Tetragonal CsRbCu2Hf2N4 from first principles

CsRbCu2Hf2N4 was built from RbCuHfN2 (P-4m2; itself a randomly generated crystal) by replacing 50% of the Rb by Cs in an ordered pattern.

Method
The geometry is from PBE (Quantum ESPRESSO, 45 Ry cutoff) under symmetry constraints. Single-point runs followed with the hybrid HSE06 (VASP). Values from PBE+U (VASP; U = 5.2 eV on Cu d) and the machine-learned potential PET-OMAD-S follow a separate relaxation.

Computing times, on virtual CPUs of a shared server
Method | k-points | One run
PBE (Quantum ESPRESSO) | 5×5×5 | 3.2 min on 4 CPUs
PBE+U (VASP) | 5×5×5 | not given
revTPSS (VASP) | 5×5×5 | not given
HSE06 (VASP) | 3×3×3 | not given
PET-OMAD-S | n/a | under 1 s on 1 CPU
One run is the wall time to compute the 10-atom cell from scratch, at fixed geometry with those k-points, plus any analysis of its bands, orbitals and charges, which differs between methods.

The HSE06 k-mesh misses a band edge, which was reached by a step of 0.14 eV along the PBE bands.

Structure
The crystal is tetragonal, I-42m (No. 121), with a = 5.369 Å, c = 13.544 Å. Its sites are N 8i (0.252, 0.252, 0.1778); Cu 4e (0, 0, 0.2541); Cs 2a (0, 0, 0); Rb 2b (0, 0, 1/2); Hf 4d (0, 1/2, 1/4).

Properties
Band gap (eV): PBE gives 0.25, HSE06 gives 1.27, PBE+U gives 0.52
Formation energy (eV/atom): PBE gives −0.559, PET-OMAD-S gives −0.679
Volume per atom (Å³): PBE gives 19.52, PBE+U gives 19.36, PET-OMAD-S gives 18.46
Harmonic-mean electron mass (m_e): PBE+U gives 0.333
Harmonic-mean hole mass (m_e): PBE+U gives 1.33

Stability
At 0 K, PET-OMAD-S finds almost no stiffness against one strain.